Relaxed surfaces of LiSbO3 (R-3)

Miller indices refer to the conventional cell with roughly a = 5.2 Å, c = 14.3 Å. A slab's termination, or an adsorbate's site, needn't be the most stable one. Unless it was free, the lattice is the bulk crystal's, which may come from another functional.

A (0001) slab (6 Li, 18 O and 6 Sb atoms), relaxed in r2SCAN+rVV10:
30
Lattice="5.2022 0 0 -2.6011 4.5052 0 0 0 27.5602" pbc="T T F"
Li 0 0 7.463
O 1.875 0.027 7.916
O 4.242 1.61 7.916
O 1.687 2.868 7.916
Sb 0 3.003 8.933
Sb 2.601 1.502 9.06
O 0.915 1.663 10.103
O -1.619 2.881 10.103
O 0.704 4.467 10.103
Li 0 0 10.9
Li 0 3.003 11.933
O 1.595 0.104 12.682
O 4.314 1.329 12.682
O 1.894 3.072 12.682
Sb 2.601 1.502 13.648
Sb 0 0 13.912
O 3.489 0.172 14.878
O 1.006 1.398 14.878
O 3.308 2.935 14.878
Li 0 3.003 15.627
Li 2.601 1.502 16.66
O -0.704 1.54 17.457
O 1.619 3.126 17.457
O -0.915 4.344 17.457
Sb 0 0 18.501
Sb 0 3.003 18.627
O 0.726 1.475 19.645
O -1.687 3.139 19.645
O 0.96 4.397 19.645
Li 2.601 1.502 20.097

A (0001) slab (10 Li, 30 O and 10 Sb atoms), relaxed in r2SCAN+rVV10 with the first 20 atoms held:
50
Lattice="5.2022 0 0 -2.6011 4.5052 0 0 0 37.0703" pbc="T T F"
Sb 0 0 13.909
O 3.491 0.173 14.883
O 1.006 1.396 14.883
O 3.307 2.937 14.883
Li 0 3.003 15.665
Li 2.601 1.502 16.65
O -0.706 1.569 17.432
O 1.596 3.11 17.432
O -0.89 4.332 17.432
Sb 0 0 18.406
Sb 0 3.003 18.664
O 0.706 1.435 19.638
O -1.711 3.177 19.638
O 1.006 4.399 19.638
Li 2.601 1.502 20.42
Li 0 0 21.405
O 1.895 0.067 22.187
O 4.197 1.608 22.187
O 1.711 2.83 22.187
Sb 0 3.003 23.161
Li 0 0 7.467
O 1.875 0.026 7.92
O 4.242 1.611 7.92
O 1.686 2.868 7.92
Sb 0 3.003 8.937
Sb 2.601 1.502 9.064
O 0.915 1.661 10.106
O -1.62 2.882 10.106
O 0.705 4.467 10.106
Li 0 0 10.896
Li 0 3.003 11.936
O 1.596 0.106 12.685
O 4.312 1.33 12.685
O 1.895 3.07 12.685
Sb 2.601 1.502 13.655
Sb 2.601 1.502 23.415
O 0.89 1.674 24.386
O -1.596 2.898 24.386
O 0.707 4.439 24.386
Li 0 0 25.135
Li 0 3.003 26.174
O 1.62 0.121 26.964
O 4.288 1.342 26.964
O 1.896 3.042 26.964
Sb 2.601 1.502 28.007
Sb 0 0 28.133
O 3.516 0.136 29.151
O 0.961 1.393 29.151
O 3.327 2.977 29.151
Li 0 3.003 29.603
